Relaxed structures: C2/m NbAs2(20-1) on Fm-3m TaN(100)

4 cells of NbAs2(20-1) on 10 of TaN(100), with [010] along [01-3]; the film is strained by +1.9% and +1.2% in the plane and −0.6% along its normal. The learned potential PET-MAD placed the film on the substrate, for up to three pairs of terminations. DFT then relaxed up to 6 Å on each side of the interface, with the rest of the substrate held and the rest of the film rigid, and the same atoms of each slab alone.

The interface (48 As, 60 N, 24 Nb and 60 Ta atoms), relaxed in r2SCAN+rVV10:
192
Lattice="3.1032 6.2063 0 -12.4126 6.2063 0 0 0 40.32" pbc="T T F"
N -3.381 3.003 7.295
N -0.277 3.003 7.295
N -9.587 6.106 7.295
N -6.484 6.106 7.295
N -3.381 6.106 7.295
N -0.277 6.106 7.295
N 2.826 6.106 7.295
N -9.587 9.209 7.295
N -6.484 9.209 7.295
N -3.381 9.209 7.295
Ta -1.831 1.448 7.656
Ta -8.037 4.551 7.656
Ta -4.934 4.551 7.656
Ta -1.831 4.551 7.656
Ta 1.273 4.551 7.656
Ta -11.14 7.654 7.656
Ta -8.037 7.654 7.656
Ta -4.934 7.654 7.656
Ta -1.831 7.654 7.656
Ta -8.037 10.757 7.656
Ta -3.341 3.025 9.581
Ta -0.238 3.025 9.581
Ta -9.547 6.128 9.581
Ta -6.444 6.128 9.581
Ta -3.341 6.128 9.581
Ta -0.238 6.128 9.581
Ta 2.865 6.128 9.581
Ta -9.547 9.231 9.581
Ta -6.444 9.231 9.581
Ta -3.341 9.231 9.581
N -1.789 1.476 9.833
N -7.995 4.58 9.833
N -4.892 4.58 9.833
N -1.789 4.579 9.833
N 1.314 4.579 9.833
N -11.098 7.683 9.833
N -7.995 7.683 9.833
N -4.892 7.683 9.833
N -1.789 7.683 9.833
N -7.995 10.786 9.833
N -3.404 3.011 11.836
N -0.301 3.011 11.836
N -9.61 6.114 11.836
N -6.507 6.114 11.836
N -3.404 6.114 11.836
N -0.301 6.114 11.836
N 2.802 6.114 11.836
N -9.61 9.217 11.836
N -6.507 9.217 11.836
N -3.404 9.217 11.836
Ta -1.844 1.462 12.047
Ta -8.05 4.565 12.047
Ta -4.947 4.565 12.047
Ta -1.844 4.565 12.047
Ta 1.259 4.565 12.047
Ta -11.154 7.668 12.047
Ta -8.05 7.668 12.047
Ta -4.947 7.668 12.047
Ta -1.844 7.668 12.047
Ta -8.05 10.771 12.047
Ta -3.363 2.964 14.043
Ta -0.096 3.009 14.033
Ta -6.437 6.206 14.04
Ta -3.258 6.203 14.044
Ta 2.883 6.238 14.046
Ta -3.243 9.285 14.044
Ta -6.355 9.37 14.036
Ta -9.441 6.034 14.063
Ta -0.317 6.19 14.069
Ta -9.645 9.264 14.054
N -1.78 4.513 14.222
N -7.987 7.769 14.24
N -1.788 1.509 14.268
N -4.816 4.663 14.286
N 1.306 4.725 14.27
N -10.971 7.587 14.284
N -4.854 7.738 14.287
N -8.059 10.8 14.257
N -7.83 4.589 14.366
N -1.813 7.734 14.443
N -0.305 3.181 16.24
N -6.442 9.129 16.222
N -3.254 2.991 16.34
N -6.455 6.07 16.289
N 2.892 6.091 16.314
N -9.586 6.207 16.273
N -3.349 6.237 16.325
N -9.508 9.242 16.299
Ta -1.951 4.668 16.42
N -0.189 6.139 16.418
N -3.331 9.287 16.394
Ta -1.553 1.518 16.46
Ta 1.32 4.433 16.467
Ta -4.821 4.569 16.49
Ta -8.006 7.647 16.469
Ta -4.903 7.686 16.514
Ta -11.177 7.782 16.476
Ta -7.855 10.775 16.464
Ta -8.125 4.549 16.551
Ta -1.722 7.754 16.674
N -1.791 4.511 18.408
N -1.761 1.348 18.533
Ta -0.144 2.851 18.508
N 1.392 4.541 18.496
Ta -6.282 6.25 18.549
N -8.133 10.863 18.538
Ta -3.437 2.927 18.633
N -4.771 4.71 18.583
Ta -9.322 6.232 18.623
Ta -0.36 6.266 18.636
N -10.915 7.697 18.584
N -8.046 7.89 18.6
Ta -6.537 9.334 18.563
N -7.908 4.654 18.711
N -4.835 7.733 18.68
Ta -3.465 9.251 18.719
N -2.052 7.547 18.778
Ta 2.928 6.15 19.247
Ta -9.573 9.351 19.362
Ta -3.39 6.148 19.511
As -3.411 1.907 21.2
As 0.139 2.059 21.167
As -1.799 5.057 21.236
As -8.923 6.498 21.19
As -5.377 6.455 21.228
As -7.232 9.524 21.169
As -6.81 3.492 21.336
As 1.826 5.121 21.313
Nb -4.348 4.191 22.07
Nb -11.345 5.848 22.082
Nb -2.867 7.352 22.139
Nb -9.782 8.918 22.105
Nb -1.769 2.968 23.077
Nb -8.772 4.503 23.06
Nb -0.237 6.113 23.085
Nb -7.217 7.587 23.052
As -0.807 0.571 23.695
As 0.711 3.673 23.713
As -6.252 5.154 23.71
As -4.736 8.277 23.727
As -4.278 2.284 23.965
As -2.782 5.395 23.954
As -9.728 6.919 23.959
As -8.156 10.046 23.953
As -2.082 3.105 25.82
As -9.069 4.661 25.813
As -0.539 6.216 25.82
As -7.523 7.766 25.81
As -0.176 0.21 26.049
As 1.375 3.313 26.049
As -5.607 4.865 26.049
As -4.055 7.968 26.049
Nb -4.619 2.433 26.639
Nb -3.067 5.537 26.639
Nb -10.049 7.088 26.639
Nb -8.498 10.191 26.639
Nb -2.06 1.161 27.728
Nb -0.508 4.264 27.728
Nb -7.49 5.815 27.728
Nb -5.939 8.918 27.728
As 0.477 1.828 28.316
As -6.505 3.38 28.316
As 2.028 4.932 28.316
As -4.954 6.483 28.316
As -3.07 3.604 28.541
As -10.052 5.155 28.541
As -1.518 6.707 28.541
As -8.5 8.258 28.541
As -2.281 1.274 30.425
As -0.73 4.377 30.425
As -7.712 5.928 30.425
As -6.16 9.032 30.425
As -5.851 3.059 30.679
As -4.299 6.162 30.679
As -11.281 7.714 30.679
As -9.73 10.817 30.679
Nb -3.304 3.725 31.245
Nb -10.286 5.277 31.245
Nb -1.752 6.829 31.245
Nb -8.734 8.38 31.245
Nb -0.738 2.444 32.314
Nb -7.72 3.996 32.314
Nb 0.813 5.547 32.314
Nb -6.169 7.099 32.314
As -5.233 4.693 32.881
As -12.215 6.244 32.881
As -3.681 7.796 32.881
As -10.664 9.348 32.881
As -3.207 1.737 33.093
As -1.655 4.84 33.093
As -8.637 6.392 33.093
As -7.086 9.495 33.093

The slab of Fm-3m TaN(100) alone (60 N and 60 Ta atoms), relaxed in r2SCAN+rVV10:
120
Lattice="3.1032 6.2063 0 -12.4126 6.2063 0 0 0 25.6" pbc="T T F"
N -3.381 3.003 7.027
N -0.277 3.003 7.027
N -9.587 6.106 7.027
N -6.484 6.106 7.027
N -3.381 6.106 7.027
N -0.277 6.106 7.027
N 2.826 6.106 7.027
N -9.587 9.209 7.027
N -6.484 9.209 7.027
N -3.381 9.209 7.027
Ta -1.831 1.448 7.388
Ta -8.037 4.551 7.388
Ta -4.934 4.551 7.388
Ta -1.831 4.551 7.388
Ta 1.273 4.551 7.388
Ta -11.14 7.654 7.388
Ta -8.037 7.654 7.388
Ta -4.934 7.654 7.388
Ta -1.831 7.654 7.388
Ta -8.037 10.757 7.388
Ta -3.341 3.025 9.313
Ta -0.238 3.025 9.313
Ta -9.547 6.128 9.313
Ta -6.444 6.128 9.313
Ta -3.341 6.128 9.313
Ta -0.238 6.128 9.313
Ta 2.865 6.128 9.313
Ta -9.547 9.231 9.313
Ta -6.444 9.231 9.313
Ta -3.341 9.231 9.313
N -1.789 1.476 9.565
N -7.995 4.58 9.565
N -4.892 4.58 9.565
N -1.789 4.579 9.565
N 1.314 4.579 9.565
N -11.098 7.683 9.565
N -7.995 7.683 9.565
N -4.892 7.683 9.565
N -1.789 7.683 9.565
N -7.995 10.786 9.565
N -3.404 3.011 11.568
N -0.301 3.011 11.568
N -9.61 6.114 11.568
N -6.507 6.114 11.568
N -3.404 6.114 11.568
N -0.301 6.114 11.568
N 2.802 6.114 11.568
N -9.61 9.217 11.568
N -6.507 9.217 11.568
N -3.404 9.217 11.568
Ta -1.844 1.462 11.779
Ta -8.05 4.565 11.779
Ta -4.947 4.565 11.779
Ta -1.844 4.565 11.779
Ta 1.259 4.565 11.779
Ta -11.154 7.668 11.779
Ta -8.05 7.668 11.779
Ta -4.947 7.668 11.779
Ta -1.844 7.668 11.779
Ta -8.05 10.771 11.779
Ta -6.155 3.143 13.745
Ta -3.044 3.128 13.746
Ta 0.054 3.141 13.743
Ta -12.353 6.23 13.742
Ta -9.257 6.248 13.744
Ta -6.149 6.233 13.749
Ta -3.046 6.236 13.743
Ta 0.05 6.241 13.748
Ta -6.148 9.335 13.742
Ta -9.256 9.339 13.751
N -1.504 1.577 14.045
N -7.724 4.688 14.047
N -10.826 7.789 14.049
N -4.61 7.785 14.048
N -1.516 7.791 14.049
N -7.71 10.887 14.046
N -4.608 4.68 14.053
N -1.513 4.683 14.053
N 1.591 4.686 14.054
N -7.714 7.786 14.056
N -3.137 3.056 16.023
N -0.041 3.107 16.017
N -9.351 6.22 16.016
N -6.246 6.173 16.029
N -3.15 6.195 16.014
N -0.052 6.21 16.024
N 3.064 6.158 16.011
N -9.358 9.293 16.03
N -6.252 9.28 16.011
N -3.153 9.324 16.018
Ta -1.562 1.53 16.242
Ta -7.839 4.639 16.244
Ta -4.674 4.636 16.25
Ta -1.611 4.641 16.246
Ta -10.939 7.732 16.244
Ta -4.695 7.752 16.243
Ta -1.625 7.754 16.248
Ta -7.778 10.853 16.242
Ta 1.497 4.656 16.253
Ta -7.791 7.749 16.255
Ta -0.001 0.019 18.179
Ta -6.174 3.132 18.178
Ta -3.101 3.137 18.181
Ta 0.026 3.149 18.181
Ta -6.201 6.234 18.182
Ta -3.088 6.228 18.182
Ta 0.013 6.219 18.18
Ta -9.275 6.251 18.18
Ta -9.297 9.329 18.182
Ta -6.208 9.323 18.18
N -1.547 1.583 18.555
N -7.752 4.665 18.558
N -4.652 4.688 18.587
N -1.547 4.673 18.579
N 1.569 4.676 18.595
N -10.862 7.774 18.562
N -7.748 7.785 18.604
N -4.641 7.784 18.563
N -1.535 7.773 18.574
N -7.745 10.892 18.559

The strained slab of C2/m NbAs2(20-1) alone (48 As and 24 Nb atoms), relaxed in r2SCAN+rVV10:
72
Lattice="3.1032 6.2063 0 -12.4126 6.2063 0 0 0 25.6" pbc="T T F"
As -3.005 2.012 6.857
As -1.453 5.115 6.858
As -8.435 6.667 6.858
As -6.883 9.77 6.857
As 0.565 2.167 7.047
As -6.417 3.719 7.048
As 2.117 5.27 7.047
As -4.865 6.822 7.046
Nb -3.921 4.41 7.681
Nb -10.904 5.962 7.681
Nb -2.37 7.513 7.681
Nb -9.352 9.065 7.681
Nb -1.399 3.149 8.737
Nb -8.381 4.701 8.737
Nb 0.153 6.252 8.737
Nb -6.829 7.803 8.737
As -0.396 0.708 9.257
As 1.156 3.811 9.257
As -5.827 5.363 9.257
As -4.275 8.466 9.257
As -3.92 2.47 9.547
As -2.369 5.573 9.547
As -9.351 7.125 9.547
As -7.799 10.228 9.547
As -1.643 3.273 11.444
As -8.625 4.825 11.444
As -0.092 6.376 11.444
As -7.074 7.928 11.444
As -5.173 5.033 11.669
As -12.155 6.585 11.669
As -3.621 8.136 11.669
As -10.603 9.688 11.669
Nb -4.185 2.602 12.259
Nb -2.633 5.705 12.259
Nb -9.615 7.257 12.259
Nb -8.063 10.36 12.259
Nb -1.626 1.329 13.348
Nb -0.074 4.432 13.348
Nb -7.056 5.984 13.348
Nb -5.505 9.087 13.348
As 0.911 1.997 13.936
As -6.071 3.549 13.936
As 2.462 5.1 13.936
As -4.52 6.652 13.936
As -2.635 3.772 14.161
As -9.618 5.324 14.161
As -1.084 6.876 14.161
As -8.066 8.427 14.161
As -1.847 1.442 16.044
As -0.296 4.546 16.044
As -7.278 6.097 16.044
As -5.726 9.2 16.044
As -5.417 3.228 16.299
As -3.865 6.331 16.299
As -10.847 7.883 16.299
As -9.296 10.986 16.299
Nb -2.87 3.894 16.865
Nb -9.852 5.446 16.865
Nb -1.318 6.997 16.865
Nb -8.3 8.549 16.865
Nb -0.304 2.613 17.933
Nb -7.286 4.165 17.933
Nb 1.247 5.716 17.933
Nb -5.735 7.268 17.933
As -4.799 4.862 18.501
As -11.781 6.413 18.501
As -3.247 7.965 18.501
As -10.229 9.516 18.501
As -2.772 1.906 18.712
As -1.221 5.009 18.712
As -8.203 6.56 18.712
As -6.651 9.664 18.712
